Relaxed crystal structures

Ag2ZnFeO4 (P2/m), relaxed in r2SCAN:
{"group": "P2/m", "cell": {"a": 5.204, "b": 3.028, "c": 6.481, "beta": 107.7}, "sites": [["Ag", "1a", 0, 0, 0], ["Ag", "1e", 0.5, 0.5, 0], ["Zn", "1f", 0, 0.5, 0.5], ["Fe", "1g", 0.5, 0, 0.5], ["O", "2m", 0.1385, 0, 0.3388], ["O", "2n", 0.4099, 0.5, 0.6684]]}

AgFeO2 (P63/mmc), relaxed in r2SCAN:
{"group": "P6_3/mmc", "cell": {"a": 3.034, "c": 12.419}, "sites": [["Ag", "2c", "1/3", "2/3", 0.25], ["Fe", "2a", 0, 0, 0], ["O", "4f", "1/3", "2/3", 0.082]]}

Fe4O5 (Cmcm), relaxed in r2SCAN:
{"group": "Cmcm", "cell": {"a": 2.778, "b": 10.026, "c": 12.586}, "sites": [["Fe", "4a", 0, 0, 0], ["Fe", "8f", 0, 0.2625, 0.1159], ["Fe", "4c", 0, 0.5091, 0.25], ["O", "4c", 0, 0.1609, 0.25], ["O", "8f", 0, 0.3578, 0.5411], ["O", "8f", 0, 0.087, 0.646]]}

Ag5Zn2Fe3O10 (C2/m), relaxed in r2SCAN:
{"group": "C2/m", "cell": {"a": 5.219, "b": 15.009, "c": 6.445, "beta": 106.46}, "sites": [["Ag", "2b", 0, 0.5, 0], ["Ag", "4g", 0, 0.0968, 0], ["Ag", "4g", 0, 0.2993, 0], ["Fe", "2c", 0, 0, 0.5], ["Fe", "4h", 0, 0.1991, 0.5], ["Zn", "4h", 0, 0.4005, 0.5], ["O", "4i", 0.6433, 0, 0.3382], ["O", "8j", 0.0895, 0.0934, 0.3363], ["O", "8j", 0.1213, 0.2954, 0.3339]]}

Ag2ZnFeO4 (P2/m), relaxed in r2SCAN:
{"group": "P2/m", "cell": {"a": 5.223, "b": 2.947, "c": 6.425, "beta": 107.51}, "sites": [["Ag", "1a", 0, 0, 0], ["Ag", "1e", 0.5, 0.5, 0], ["Zn", "1f", 0, 0.5, 0.5], ["Fe", "1g", 0.5, 0, 0.5], ["O", "2m", 0.1401, 0, 0.3411], ["O", "2n", 0.4223, 0.5, 0.6632]]}

Ag5Zn2Fe3O10 (C2), relaxed in r2SCAN:
{"group": "C2", "cell": {"a": 5.193, "b": 15.124, "c": 6.425, "beta": 105.56}, "sites": [["Ag", "2a", 0, 0.099, 0], ["Ag", "2a", 0, 0.3068, 0], ["Ag", "2a", 0, 0.5004, 0], ["Ag", "2a", 0, 0.7002, 0], ["Ag", "2a", 0, 0.9017, 0], ["Fe", "2b", 0, 0.003, 0.5], ["Fe", "2b", 0, 0.402, 0.5], ["Fe", "2b", 0, 0.6053, 0.5], ["Zn", "2b", 0, 0.2032, 0.5], ["Zn", "2b", 0, 0.8003, 0.5], ["O", "4c", 0.1143, 0.0951, 0.3338], ["O", "4c", 0.0966, 0.3143, 0.3351], ["O", "4c", 0.1031, 0.4947, 0.3394], ["O", "4c", 0.1072, 0.6978, 0.3297], ["O", "4c", 0.1385, 0.9055, 0.3399]]}

AgFe3O6 (R3), relaxed in r2SCAN:
{"group": "R3", "cell": {"a": 5.067, "c": 13.983}, "sites": [["Ag", "3a", 0, 0, 0.36], ["Fe", "3a", 0, 0, 0.1418], ["Fe", "3a", 0, 0, 0.626], ["Fe", "3a", 0, 0, 0.8393], ["O", "9b", 0.3081, -0.016, 0.2276], ["O", "9b", 0.6694, 0.9193, 0.7427]]}

Ag5Zn2Fe3O10 (C2/m), relaxed in r2SCAN:
{"group": "C2/m", "cell": {"a": 5.151, "b": 14.986, "c": 6.424, "beta": 106.01}, "sites": [["Ag", "2b", 0, 0.5, 0], ["Ag", "4g", 0, 0.0996, 0], ["Ag", "4g", 0, 0.3074, 0], ["Fe", "2c", 0, 0, 0.5], ["Fe", "4h", 0, 0.4017, 0.5], ["Zn", "4h", 0, 0.2032, 0.5], ["O", "4i", 0.5967, 0, 0.3397], ["O", "8j", 0.1366, 0.096, 0.3404], ["O", "8j", 0.0956, 0.3109, 0.3344]]}

Ag5Zn2Fe3O10 (C2/m), relaxed in r2SCAN:
{"group": "C2/m", "cell": {"a": 5.146, "b": 15.313, "c": 6.466, "beta": 106.34}, "sites": [["Ag", "2b", 0, 0.5, 0], ["Ag", "4g", 0, 0.0994, 0], ["Ag", "4g", 0, 0.3022, 0], ["Fe", "2c", 0, 0, 0.5], ["Fe", "4h", 0, 0.3978, 0.5], ["Zn", "4h", 0, 0.2029, 0.5], ["O", "4i", 0.6109, 0, 0.3351], ["O", "8j", 0.1318, 0.0954, 0.3373], ["O", "8j", 0.1011, 0.3072, 0.3298]]}

Ag5Zn2Fe3O10 (C2/m), relaxed in PBE+U:
{"group": "C2/m", "cell": {"a": 5.348, "b": 15.457, "c": 6.446, "beta": 105.77}, "sites": [["Ag", "2b", 0, 0.5, 0], ["Ag", "4g", 0, 0.098, 0], ["Ag", "4g", 0, 0.3034, 0], ["Fe", "2c", 0, 0, 0.5], ["Fe", "4h", 0, 0.3979, 0.5], ["Zn", "4h", 0, 0.2008, 0.5], ["O", "4i", 0.6097, 0, 0.3358], ["O", "8j", 0.1186, 0.0954, 0.3329], ["O", "8j", 0.1041, 0.3058, 0.3301]]}
